Relaxed surfaces of Cs2Pd3Se4 (Fmmm)

Miller indices refer to the conventional cell with roughly a = 6.5 Å, b = 11.1 Å, c = 14.5 Å. A slab's termination, or an adsorbate's site, needn't be the most stable one. Unless it was free, the lattice is the bulk crystal's, which may come from another functional.

A (001) slab (4 Cs, 6 Pd and 8 Se atoms), relaxed in r2SCAN:
18
Lattice="6.473 0 0 -3.1565 5.6512 0 0 0 28.1456" pbc="T T F"
Cs 0 0 8.212
Se 3.279 1.875 8.815
Se 0.038 3.777 8.815
Pd 3.237 0 10.432
Pd -1.578 2.826 10.432
Pd 1.658 2.826 10.426
Se 3.268 1.881 12.045
Se 0.048 3.77 12.045
Cs 0 0 12.69
Cs 1.658 2.826 15.456
Se 4.863 0.945 16.1
Se -1.547 4.706 16.1
Pd 0 0 17.72
Pd 3.237 0 17.714
Pd -1.578 2.826 17.714
Se 4.852 0.951 19.33
Se -1.536 4.7 19.33
Cs 1.658 2.826 19.934
